Relaxed structures from a DFT study of interstitial H near the interface of Al2O3 on GaN(0001)

They can include metastable forms and reference structures, such as a clean host or a free molecule. Learned potentials proposed many of the starting structures, and made any amorphous part.

A periodic cell (Al52Ga75H5N75O79, charge +1), relaxed in r2SCAN:
286
Lattice="11.4785 0 0 -0.4415 11.47 0 -0.3313 -0.3754 23.6772" pbc="T T T"
N 0.79 10.101 0.034
N 8.747 2.455 0.078
N 2.525 4.009 0.076
N 10.964 4.784 0.091
N 6.958 8.592 0.135
N 6.536 0.193 0.231
N 0.329 1.698 0.192
N 4.715 6.276 0.157
N 3.9 9.372 0.19
N 1.667 7.07 0.254
N 10.049 7.866 0.272
N 9.154 10.895 0.281
N 7.844 5.517 0.499
Ga 7.319 3.653 0.623
Ga 5.14 1.486 0.678
Ga 2.152 2.2 0.706
Ga 2.539 10.637 0.747
Ga 10.471 3.017 0.77
Ga 4.305 4.475 0.755
Ga 1.231 5.244 0.802
Ga 9.687 6.051 0.779
Ga 6.458 6.85 0.759
Ga 3.455 7.587 0.827
Ga 0.344 8.382 0.84
Ga 5.656 9.857 0.833
Ga 10.964 11.347 0.803
Ga 8.302 0.732 0.854
Ga 8.68 9.097 0.893
Ga 7.827 5.478 2.571
N 5.171 1.444 2.666
N 2.105 2.208 2.675
N 10.491 2.982 2.722
N 7.366 3.636 2.661
N 4.307 4.496 2.717
N 1.222 5.265 2.745
N 6.479 6.833 2.746
N 2.534 10.625 2.71
N 10.948 11.38 2.743
N 8.288 0.689 2.779
N 9.659 6.032 2.761
N 3.425 7.567 2.763
N 0.343 8.338 2.773
N 8.717 9.088 2.814
N 5.645 9.863 2.767
Ga 3.422 0.937 3.349
Ga 6.502 0.194 3.374
Ga 0.347 1.703 3.365
Ga 8.728 2.475 3.394
Ga 5.621 3.211 3.357
Ga 2.545 3.98 3.367
Ga 10.942 4.747 3.415
Ga 4.745 6.276 3.387
Ga 1.661 7.049 3.402
Ga 10.053 7.812 3.42
Ga 6.952 8.582 3.434
Ga 3.864 9.362 3.38
Ga 0.791 10.119 3.41
Ga 9.177 10.885 3.408
H 7.895 5.581 4.546
N 6.515 0.191 5.322
N 3.419 0.94 5.306
N 0.341 1.699 5.321
N 8.739 2.472 5.343
N 5.64 3.229 5.311
N 2.541 3.987 5.324
N 4.753 6.295 5.334
N 1.656 7.045 5.349
N 3.864 9.361 5.33
N 10.943 4.751 5.363
N 10.061 7.814 5.364
N 6.963 8.598 5.37
N 0.781 10.112 5.351
N 9.181 10.882 5.353
N 7.854 5.533 5.553
Ga 4.311 4.502 5.95
Ga 11.388 -0.08 6.002
Ga 8.286 0.677 5.979
Ga 5.177 1.447 5.963
Ga 2.1 2.203 5.982
Ga 10.509 2.964 6.003
Ga 7.393 3.693 6.006
Ga 1.232 5.261 6.005
Ga 9.671 6.046 6.045
Ga 6.485 6.842 6.018
Ga 3.42 7.575 5.967
Ga 0.348 8.332 6.004
Ga 8.744 9.098 6.003
Ga 5.626 9.884 5.976
Ga 2.541 10.634 5.984
N 8.29 0.67 7.927
N 5.172 1.453 7.905
N 2.094 2.201 7.939
N 7.41 3.734 7.939
N 4.313 4.513 7.887
N 6.53 6.825 7.941
N 3.422 7.577 7.911
N 8.762 9.093 7.945
N 5.629 9.888 7.919
N 2.53 10.63 7.928
N -0.078 -0.095 7.954
N 10.517 2.954 7.957
N 1.218 5.261 7.971
N 9.618 6.026 7.97
N 0.346 8.316 7.953
Ga 5.626 3.232 8.53
Ga 4.756 6.303 8.516
Ga 6.974 8.629 8.546
Ga 6.508 0.208 8.573
Ga 3.419 0.931 8.59
Ga 0.348 1.667 8.637
Ga 8.739 2.447 8.566
Ga 2.57 3.977 8.553
Ga 10.912 4.744 8.61
Ga 7.84 5.532 8.584
Ga 1.674 7.059 8.59
Ga 10.069 7.8 8.617
Ga 3.86 9.367 8.553
Ga 0.789 10.087 8.623
Ga 9.193 10.884 8.595
N 4.774 6.322 10.431
N 6.484 0.255 10.519
N 3.397 0.924 10.541
N 8.742 2.451 10.497
N 5.626 3.252 10.451
N 2.601 3.973 10.509
N 7.812 5.535 10.538
N 6.987 8.672 10.471
N 3.852 9.377 10.489
N 9.214 10.891 10.539
N 0.344 1.633 10.627
N 10.88 4.743 10.576
N 1.696 7.032 10.57
N 10.069 7.76 10.561
N 0.799 10.022 10.583
Ga 1.23 5.217 11.011
Ga 7.391 3.719 11.057
Ga 4.373 4.558 11.082
Ga 6.506 6.87 11.085
Ga 3.486 7.592 11.101
Ga 8.771 9.117 11.11
Ga 5.629 9.928 11.075
Ga 8.277 0.67 11.195
Ga 5.136 1.52 11.182
Ga 2.12 2.209 11.198
Ga 10.479 2.925 11.152
Ga 2.536 10.612 11.21
Ga 9.537 6.023 11.283
Ga 0.341 8.242 11.263
Ga -0.512 11.272 11.307
H 8.31 0.613 12.728
O 1.136 5.024 12.84
O 6.578 7.385 12.848
O 7.316 3.353 12.875
O 4.788 4.787 12.919
O 3.879 7.515 12.901
O 9.071 8.969 12.936
O 5.333 10.003 12.888
O 4.755 1.943 12.958
O 1.827 2.437 13.035
O 10.407 2.996 13.085
O 9.034 6.138 13.135
O -0.251 10.707 13.101
O 2.555 10.833 13.091
O 0.232 7.854 13.166
Al 5.606 3.308 13.737
Al 8.137 7.675 13.666
Al 0.526 3.585 13.786
Al 5.294 8.391 13.813
Al 8.736 2.89 13.875
Al 4.038 6.071 13.921
Al 0.859 6.381 13.928
Al 4.16 10.899 13.946
Al 10.571 9.196 14.074
Al 1.137 11.132 14.301
Al 2.868 2.38 14.486
O 8.668 1.331 14.764
O -0.273 5.234 14.811
O 2.438 6.202 14.768
Al 9.358 5.738 14.9
O 6.967 8.626 14.86
O 5.545 0.468 15.011
O 4.113 3.595 14.972
O 4.247 9.424 14.98
O 5.083 6.86 15.076
O 9.665 7.629 15.098
O 3.06 0.735 15.213
O 0.435 0.781 15.18
O 6.653 2.966 15.213
O 8.98 4.021 15.161
O 0.725 9.623 15.233
O 9.452 10.243 15.231
Al 10.161 0.498 15.37
O 1.379 3.143 15.354
Al 7.032 1.171 15.59
O 7.543 5.95 15.652
Al 7.963 9.645 15.944
Al 6.508 7.322 16.126
Al 7.465 4.219 16.245
Al 4.509 0.841 16.495
Al 2.434 6.502 16.511
Al 0.643 1.975 16.627
Al -0.124 5.058 16.603
O 7.253 11.094 16.564
Al 4.31 3.959 16.686
Al 4.081 9.164 16.667
O 10.347 1.428 16.852
O 9.759 5.825 16.926
O 0.761 6.492 16.912
O 2.598 8.222 16.866
Al 0.993 9.111 16.889
Al 9.636 7.619 16.998
O 7.984 8.274 17.083
O 6.148 1.447 17.209
O 3.812 2.369 17.271
O 5.899 4.522 17.291
O 3.23 5.213 17.416
O 5.342 8.065 17.359
O 10.785 8.902 17.433
O -0.004 3.557 17.501
O 3.984 10.758 17.467
O 8.507 3.816 17.736
Al 9.558 2.454 18.011
Al 7.14 0.368 18.079
O 1.522 1.415 18.137
O 1.562 9.865 18.48
Al 9.092 5.366 18.607
O 8.487 1.194 18.756
Al 3.264 2.314 18.945
O 9.694 7.203 18.982
Al 5.851 4.636 19.072
Al 5.077 7.685 19.067
Al 10.284 9.326 19.1
Al 1.539 -0.015 19.214
O 2.128 3.685 19.347
O 8.69 10.125 19.342
O 5.912 10.787 19.257
O -0.625 11.038 19.303
Al 0.308 3.468 19.373
Al 2.928 5.32 19.369
O 4.657 6.012 19.412
O 3.752 8.815 19.439
Al 4.095 10.657 19.362
O 10.547 2.211 19.504
O 10.69 4.952 19.456
O 1.676 6.642 19.47
O 3.4 0.608 19.603
O 7.499 5.241 19.556
Al 9.859 0.507 19.668
O 4.805 3.302 19.66
Al 1.943 8.449 19.65
Al -0.197 6.67 19.798
O 6.515 8.077 19.945
Al 7.125 9.677 19.852
O 0.108 8.505 20.069
O 1.579 -0.274 21.139
O 6.728 2.109 21.315
O 0.532 3.627 21.304
O 3.069 5.123 21.296
Al 7.606 5.153 21.343
O 3.979 10.628 21.332
O 9.316 0.635 21.401
O 3.403 2.292 21.54
Al 5.231 2.954 21.527
O 10.775 6.33 21.544
O 2.032 8.654 21.473
O 8.912 3.915 21.577
O 5.867 4.801 21.59
O 7.258 9.745 21.624
Al 3.165 0.464 21.675
O 4.828 7.647 21.742
O 10.02 9.266 21.731
O 8.002 6.857 21.763
Al 0.473 9.598 21.764
Al 8.34 2.135 21.872
Al 2.232 3.643 21.862
Al 10.604 4.535 21.883
Al 6.624 8.071 21.883
Al 4.487 5.901 21.976
Al 3.658 9.01 22.011
Al 9.623 7.533 22.126
Al 8.766 10.486 22.139
H -0.021 1.3 22.848
H 6.234 -0.217 22.886
H 1.337 6.726 22.91
N 5.234 2.865 23.62
N 3.082 0.518 23.65

A periodic cell (Al52Ga75H5N75O79, charge +1), relaxed in r2SCAN:
286
Lattice="11.4785 0 0 -0.4415 11.47 0 -0.3313 -0.3754 23.6772" pbc="T T T"
N 7.846 5.494 0.041
N 0.786 10.083 0.035
N 8.738 2.449 0.095
N 2.515 4.003 0.075
N 10.943 4.785 0.119
N 4.729 6.263 0.148
N 6.956 8.56 0.14
N 6.533 0.173 0.225
N 0.329 1.684 0.185
N 1.671 7.06 0.247
N 3.898 9.364 0.182
N 10.034 7.827 0.295
N 9.148 10.883 0.282
Ga 7.34 3.717 0.628
Ga 5.149 1.48 0.659
Ga 2.151 2.191 0.69
Ga 4.303 4.466 0.731
Ga 6.529 6.76 0.73
Ga 2.537 10.625 0.733
Ga 8.295 0.728 0.839
Ga 10.468 3.005 0.754
Ga 1.216 5.24 0.79
Ga 9.566 5.999 0.787
Ga 3.469 7.574 0.8
Ga 0.333 8.355 0.826
Ga 5.661 9.83 0.814
Ga 10.959 11.334 0.788
Ga 8.675 9.081 0.879
N 7.378 3.687 2.633
N 5.177 1.435 2.656
N 2.106 2.198 2.666
N 10.5 2.971 2.716
N 4.301 4.488 2.701
N 1.217 5.262 2.741
N 6.491 6.802 2.691
N 3.419 7.567 2.743
N 2.533 10.62 2.702
N 10.947 11.372 2.736
N 8.287 0.685 2.772
N 9.579 6 2.762
N 0.34 8.325 2.769
N 8.718 9.081 2.811
N 5.642 9.856 2.756
Ga 7.765 5.466 3.204
Ga 3.427 0.932 3.332
Ga 5.626 3.204 3.315
Ga 2.545 3.97 3.341
Ga 4.735 6.275 3.336
Ga 6.504 0.185 3.356
Ga 0.352 1.693 3.35
Ga 8.728 2.476 3.351
Ga 10.932 4.746 3.368
Ga 1.663 7.043 3.384
Ga 10.049 7.791 3.371
Ga 6.944 8.568 3.389
Ga 3.862 9.358 3.359
Ga 0.791 10.113 3.389
Ga 9.177 10.878 3.392
N 7.667 5.524 5.197
H 8.455 6.17 5.155
N 6.527 0.188 5.309
N 3.437 0.94 5.295
N 0.356 1.688 5.314
N 8.762 2.475 5.315
N 5.671 3.235 5.283
N 2.568 3.963 5.306
N 10.998 4.722 5.341
N 4.709 6.294 5.296
N 1.652 7.041 5.341
N 10.071 7.798 5.348
N 6.964 8.585 5.339
N 3.868 9.359 5.316
N 0.794 10.119 5.337
N 9.19 10.869 5.345
Ga 5.197 1.453 5.943
Ga 4.331 4.493 5.922
Ga -0.085 -0.084 5.995
Ga 8.296 0.677 5.958
Ga 2.114 2.189 5.975
Ga 10.527 2.941 5.994
Ga 7.431 3.711 5.952
Ga 1.308 5.24 5.993
Ga 6.424 6.841 5.961
Ga 3.414 7.582 5.953
Ga 0.383 8.361 5.993
Ga 8.736 9.091 5.989
Ga 5.633 9.882 5.954
Ga 2.559 10.64 5.973
Ga 10.024 6.088 6.162
N -0.065 -0.098 7.949
N 8.304 0.674 7.909
N 5.189 1.457 7.888
N 2.107 2.2 7.934
N 10.534 2.95 7.948
N 7.437 3.752 7.886
N 4.326 4.513 7.864
N 6.546 6.816 7.887
N 3.432 7.576 7.9
N 0.356 8.315 7.944
N 8.774 9.088 7.931
N 5.641 9.883 7.899
N 2.544 10.633 7.919
N 1.232 5.257 7.962
N 9.651 6.023 7.985
Ga 5.649 3.238 8.502
Ga 4.769 6.3 8.499
Ga 6.982 8.623 8.525
Ga 3.873 9.367 8.543
Ga 6.521 0.206 8.554
Ga 3.437 0.934 8.586
Ga 0.366 1.661 8.642
Ga 8.751 2.451 8.55
Ga 2.591 3.971 8.555
Ga 10.945 4.715 8.642
Ga 7.844 5.533 8.559
Ga 1.689 7.057 8.591
Ga 10.083 7.826 8.64
Ga 0.806 10.091 8.624
Ga 9.203 10.886 8.586
N 5.65 3.26 10.422
N 4.793 6.323 10.413
N 6.999 8.668 10.45
N 6.499 0.251 10.497
N 3.412 0.929 10.537
N 8.753 2.456 10.48
N 2.616 3.975 10.51
N 7.831 5.54 10.512
N 3.864 9.378 10.479
N 9.227 10.89 10.528
N 0.36 1.635 10.632
N 10.895 4.739 10.586
N 1.707 7.032 10.567
N 10.083 7.762 10.567
N 0.814 10.021 10.581
Ga 1.248 5.219 11.028
Ga 7.406 3.724 11.055
Ga 4.394 4.558 11.075
Ga 6.522 6.872 11.078
Ga 3.502 7.592 11.094
Ga 8.777 9.119 11.113
Ga 5.641 9.927 11.065
Ga 8.287 0.672 11.182
Ga 5.162 1.525 11.166
Ga 2.139 2.213 11.219
Ga 10.486 2.918 11.165
Ga 2.551 10.617 11.213
Ga 9.547 6.023 11.293
Ga 0.357 8.245 11.278
Ga -0.5 11.271 11.308
H 8.318 0.616 12.714
O 6.597 7.388 12.836
O 4.808 1.944 12.932
O 7.327 3.378 12.873
O 4.785 4.784 12.912
O 1.118 5.036 12.851
O 3.891 7.509 12.89
O 9.08 8.97 12.934
O 5.346 9.998 12.877
O 1.839 2.461 13.052
O 10.398 3.004 13.09
O 9.04 6.132 13.136
O -0.24 10.712 13.097
O 2.565 10.841 13.092
O 0.235 7.858 13.173
Al 5.609 3.313 13.744
Al 8.15 7.676 13.677
Al 0.509 3.6 13.803
Al 5.306 8.384 13.812
Al 8.727 2.905 13.894
Al 4.035 6.067 13.921
Al 4.175 10.894 13.936
Al 0.847 6.385 13.955
Al 10.576 9.21 14.084
Al 1.139 11.15 14.314
Al 2.836 2.411 14.541
O 8.652 1.33 14.75
O -0.286 5.232 14.827
O 2.439 6.203 14.766
Al 9.344 5.735 14.92
O 6.969 8.625 14.857
O 5.531 0.478 15.008
O 4.12 3.606 14.989
O 4.256 9.423 14.971
O 5.091 6.86 15.061
O 9.65 7.625 15.103
O 0.416 0.793 15.176
O 3.038 0.751 15.22
O 6.655 2.982 15.221
O 8.981 4.017 15.191
O 0.713 9.633 15.235
O 9.444 10.249 15.226
Al 10.143 0.506 15.374
O 1.357 3.156 15.37
Al 7.021 1.176 15.591
O 7.534 5.946 15.651
Al 7.959 9.647 15.95
Al 6.505 7.321 16.131
Al 7.46 4.226 16.289
Al 4.496 0.845 16.497
Al 2.426 6.501 16.512
Al 0.619 1.98 16.641
Al -0.154 5.069 16.634
O 7.248 11.1 16.561
Al 4.34 3.969 16.722
Al 4.073 9.165 16.661
O 10.321 1.446 16.847
O 2.59 8.224 16.848
O 0.746 6.511 16.884
Al 0.977 9.101 16.891
O 9.734 5.827 16.963
Al 9.62 7.612 17.023
O 7.97 8.274 17.086
O 6.141 1.45 17.204
O 3.804 2.374 17.269
O 5.917 4.533 17.363
O 3.224 5.217 17.417
O 5.327 8.058 17.351
O 10.768 8.903 17.435
O -0.013 3.562 17.514
O 3.973 10.76 17.458
O 8.496 3.825 17.776
Al 9.548 2.462 18.031
Al 7.134 0.376 18.08
O 1.509 1.401 18.123
O 1.553 9.858 18.476
Al 9.054 5.365 18.697
O 8.482 1.193 18.764
Al 3.273 2.318 18.953
O 9.691 7.226 19.006
Al 5.065 7.68 19.064
Al 10.264 9.308 19.113
Al 1.525 -0.02 19.207
Al 5.881 4.639 19.19
O 5.898 10.8 19.251
O -0.636 11.024 19.304
Al 0.298 3.472 19.388
O 2.12 3.68 19.35
Al 2.916 5.321 19.37
O 4.638 6.015 19.429
O 3.741 8.816 19.429
O 8.676 10.125 19.354
Al 4.084 10.657 19.358
O 10.553 2.199 19.505
O 10.694 4.961 19.464
O 1.662 6.646 19.453
O 3.386 0.606 19.601
Al 1.936 8.449 19.649
Al 9.855 0.501 19.675
O 4.792 3.273 19.66
O 7.523 5.212 19.702
Al -0.203 6.671 19.82
O 6.495 8.096 19.934
Al 7.105 9.691 19.859
O 0.106 8.509 20.082
O 1.57 -0.282 21.139
O 6.722 2.087 21.338
O 0.523 3.617 21.315
O 3.026 5.137 21.297
O 3.972 10.626 21.326
O 9.319 0.627 21.41
Al 5.224 2.936 21.532
O 5.795 4.768 21.529
O 2.032 8.647 21.472
O 3.392 2.286 21.55
O 8.95 3.858 21.578
Al 7.59 5.13 21.632
O 10.78 6.323 21.565
O 7.231 9.762 21.631
Al 3.156 0.458 21.667
O 8.012 6.917 21.728
O 4.824 7.644 21.74
O 10.016 9.259 21.745
Al 0.466 9.588 21.758
Al 8.342 2.128 21.88
Al 2.223 3.641 21.858
Al 10.597 4.521 21.904
Al 6.625 8.072 21.874
Al 4.465 5.897 21.958
Al 3.658 9.005 22.001
Al 9.619 7.525 22.141
Al 8.756 10.476 22.137
H -0.024 1.287 22.841
H 6.238 -0.233 22.881
H 1.332 6.711 22.904
N 3.082 0.508 23.647
N 5.244 2.859 23.634

A periodic cell (Al52Ga75H5N75O79, net moment 1 μB), relaxed in r2SCAN:
286
Lattice="11.4785 0 0 -0.4415 11.47 0 -0.3313 -0.3754 23.6772" pbc="T T T"
N 7.861 5.499 0.03
N 0.794 10.089 0.036
N 8.741 2.461 0.108
N 2.525 4.006 0.08
N 10.957 4.784 0.115
N 6.962 8.557 0.144
N 6.54 0.174 0.232
N 0.338 1.69 0.189
N 4.742 6.265 0.16
N 3.906 9.366 0.19
N 1.682 7.064 0.252
N 10.045 7.835 0.284
N 9.157 10.897 0.276
Ga 5.16 1.486 0.674
Ga 2.159 2.195 0.703
Ga 7.355 3.741 0.673
Ga 4.312 4.469 0.75
Ga 2.545 10.628 0.745
Ga 8.301 0.736 0.849
Ga 10.476 3.01 0.767
Ga 1.224 5.244 0.801
Ga 9.578 6.002 0.789
Ga 6.551 6.751 0.758
Ga 3.48 7.574 0.817
Ga 0.339 8.358 0.833
Ga 5.671 9.829 0.828
Ga 10.967 11.34 0.795
Ga 8.685 9.091 0.871
N 5.186 1.444 2.664
N 2.114 2.203 2.673
N 10.504 2.97 2.72
N 7.396 3.734 2.675
N 4.306 4.488 2.713
N 1.231 5.264 2.743
N 9.629 5.999 2.73
N 6.507 6.782 2.708
N 2.541 10.623 2.709
N 10.958 11.379 2.738
N 8.287 0.7 2.776
N 3.431 7.565 2.755
N 0.349 8.331 2.769
N 8.729 9.12 2.786
N 5.651 9.855 2.765
Ga 3.433 0.937 3.342
Ga 5.642 3.217 3.333
Ga 6.509 0.186 3.368
Ga 0.356 1.699 3.359
Ga 8.727 2.491 3.371
Ga 2.55 3.976 3.361
Ga 10.948 4.745 3.385
Ga 7.841 5.508 3.356
Ga 4.754 6.272 3.355
Ga 1.669 7.046 3.394
Ga 10.048 7.803 3.387
Ga 6.964 8.564 3.404
Ga 3.87 9.358 3.372
Ga 0.795 10.112 3.402
Ga 9.182 10.897 3.396
H 8.284 7.283 4.232
N 6.516 0.186 5.319
N 3.423 0.937 5.303
N 0.347 1.692 5.318
N 8.741 2.465 5.328
N 5.64 3.222 5.295
N 2.54 3.983 5.321
N 10.944 4.747 5.341
N 7.844 5.495 5.333
N 4.76 6.289 5.311
N 1.668 7.041 5.343
N 3.862 9.358 5.325
N 0.785 10.108 5.347
N 9.185 10.881 5.346
N 10.082 7.811 5.359
N 6.952 8.602 5.368
Ga 4.315 4.499 5.928
Ga 11.391 -0.084 5.994
Ga 8.288 0.678 5.965
Ga 5.183 1.448 5.951
Ga 2.103 2.201 5.976
Ga 10.508 2.961 5.981
Ga 7.402 3.718 5.963
Ga 1.226 5.259 5.989
Ga 9.615 6.018 5.977
Ga 6.526 6.793 5.961
Ga 3.435 7.567 5.953
Ga 0.36 8.325 5.997
Ga 8.748 9.095 5.984
Ga 5.622 9.881 5.969
Ga 2.543 10.631 5.976
N 8.292 0.667 7.918
N 5.173 1.45 7.898
N 2.096 2.199 7.937
N 10.518 2.95 7.943
N 7.413 3.733 7.912
N 4.313 4.51 7.872
N 9.608 6.018 7.924
N 6.54 6.812 7.902
N 3.427 7.573 7.903
N 0.35 8.312 7.949
N 8.765 9.09 7.932
N 5.628 9.884 7.915
N 2.532 10.628 7.926
N -0.075 -0.097 7.951
N 1.216 5.258 7.961
Ga 8.738 2.448 8.548
Ga 5.631 3.232 8.511
Ga 2.571 3.977 8.544
Ga 4.767 6.299 8.493
Ga 6.976 8.617 8.519
Ga 3.86 9.363 8.545
Ga 6.51 0.205 8.562
Ga 3.422 0.93 8.586
Ga 0.349 1.667 8.631
Ga 10.905 4.745 8.584
Ga 7.842 5.524 8.562
Ga 1.679 7.054 8.58
Ga 10.067 7.787 8.589
Ga 0.79 10.084 8.618
Ga 9.194 10.88 8.583
N 5.629 3.254 10.437
N 4.779 6.321 10.415
N 6.485 0.252 10.509
N 3.398 0.925 10.542
N 8.74 2.451 10.485
N 2.6 3.975 10.505
N 7.814 5.532 10.524
N 10.069 7.752 10.543
N 6.988 8.666 10.451
N 3.852 9.375 10.485
N 9.216 10.887 10.529
N 0.345 1.635 10.628
N 10.875 4.742 10.559
N 1.697 7.029 10.564
N 0.801 10.02 10.581
Ga 1.224 5.215 11.006
Ga 10.475 2.927 11.146
Ga 7.391 3.719 11.053
Ga 4.375 4.558 11.072
Ga 6.51 6.869 11.072
Ga 3.488 7.587 11.091
Ga 8.773 9.109 11.094
Ga 5.631 9.923 11.063
Ga 8.278 0.668 11.183
Ga 5.143 1.522 11.176
Ga 2.122 2.213 11.203
Ga 2.537 10.612 11.21
Ga 9.535 6.02 11.277
Ga 0.339 8.238 11.255
Ga -0.512 11.271 11.301
H 8.309 0.609 12.716
O 1.105 5.031 12.838
O 6.583 7.387 12.836
O 7.316 3.37 12.877
O 4.773 4.784 12.915
O 3.88 7.51 12.892
O 9.074 8.966 12.924
O 5.336 9.999 12.879
O 4.78 1.947 12.951
O 1.835 2.455 13.042
O 10.396 3.005 13.084
O 9.034 6.133 13.136
O -0.249 10.711 13.096
O 2.557 10.838 13.094
O 0.225 7.857 13.164
Al 5.604 3.317 13.746
Al 8.141 7.675 13.664
Al 0.512 3.592 13.791
Al 5.295 8.385 13.808
Al 8.728 2.907 13.887
Al 4.027 6.069 13.92
Al 0.838 6.382 13.938
Al 4.167 10.896 13.94
Al 10.57 9.205 14.071
Al 1.133 11.144 14.305
Al 2.851 2.405 14.517
O 8.652 1.335 14.751
O -0.289 5.238 14.828
O 2.426 6.203 14.763
Al 9.341 5.739 14.915
O 6.965 8.624 14.854
O 5.534 0.474 15.01
O 4.119 3.609 14.994
O 4.25 9.423 14.975
O 5.082 6.86 15.064
O 9.65 7.628 15.103
O 0.418 0.79 15.17
O 3.045 0.751 15.219
O 6.648 2.983 15.228
O 8.976 4.021 15.186
O 0.713 9.632 15.234
O 9.442 10.249 15.218
Al 10.145 0.506 15.366
O 1.364 3.15 15.357
Al 7.023 1.179 15.591
O 7.528 5.946 15.652
Al 7.959 9.644 15.944
Al 6.5 7.322 16.127
Al 7.46 4.226 16.29
Al 4.498 0.847 16.499
Al 2.419 6.499 16.51
Al 0.628 1.979 16.631
Al -0.159 5.071 16.632
O 7.252 11.098 16.559
Al 4.342 3.97 16.724
Al 4.07 9.164 16.664
O 10.326 1.445 16.839
O 2.586 8.223 16.848
O 0.744 6.504 16.904
Al 0.977 9.108 16.891
O 9.729 5.83 16.961
Al 9.621 7.616 17.022
O 7.97 8.276 17.084
O 6.145 1.446 17.207
O 3.813 2.375 17.278
O 5.92 4.531 17.369
O 3.228 5.221 17.414
O 5.327 8.06 17.35
O 10.768 8.909 17.436
O -0.01 3.559 17.505
O 3.975 10.76 17.46
O 8.502 3.824 17.773
Al 9.559 2.463 18.024
Al 7.143 0.374 18.079
O 1.508 1.396 18.114
O 1.556 9.863 18.476
Al 9.058 5.365 18.696
O 8.491 1.194 18.757
Al 3.298 2.326 18.967
O 9.696 7.229 19.004
Al 5.069 7.682 19.065
Al 10.267 9.309 19.119
Al 1.529 -0.015 19.207
Al 5.889 4.642 19.198
O 2.132 3.681 19.342
O 5.903 10.802 19.253
O -0.633 11.026 19.311
Al 0.309 3.473 19.382
O 10.706 4.965 19.447
Al 2.924 5.324 19.372
O 4.645 6.016 19.422
O 3.744 8.819 19.423
O 8.677 10.128 19.352
Al 4.088 10.66 19.36
O 10.562 2.202 19.5
O 1.673 6.648 19.459
O 3.392 0.61 19.601
Al 9.859 0.508 19.677
O 4.805 3.275 19.669
O 7.532 5.213 19.703
Al 1.942 8.452 19.651
Al -0.195 6.671 19.814
O 6.497 8.099 19.936
Al 7.109 9.693 19.864
O 0.114 8.508 20.079
O 1.578 -0.275 21.139
O 6.729 2.089 21.342
O 0.536 3.624 21.307
O 3.039 5.137 21.299
O 3.976 10.626 21.326
O 9.32 0.636 21.409
O 5.802 4.775 21.528
O 2.038 8.655 21.472
O 3.402 2.29 21.553
Al 5.237 2.943 21.554
O 8.961 3.86 21.575
Al 7.6 5.134 21.647
O 10.784 6.321 21.555
O 7.238 9.764 21.633
Al 3.163 0.461 21.679
O 8.02 6.924 21.722
O 4.826 7.646 21.74
O 10.023 9.267 21.735
Al 0.474 9.595 21.765
Al 8.345 2.137 21.897
Al 2.232 3.645 21.869
Al 10.608 4.52 21.911
Al 6.629 8.073 21.884
Al 4.472 5.899 21.976
Al 3.663 9.008 22.013
Al 9.628 7.529 22.136
Al 8.762 10.484 22.137
H -0.013 1.294 22.845
H 6.244 -0.232 22.888
H 1.346 6.715 22.909
N 5.26 2.867 23.649
N 3.093 0.512 23.653
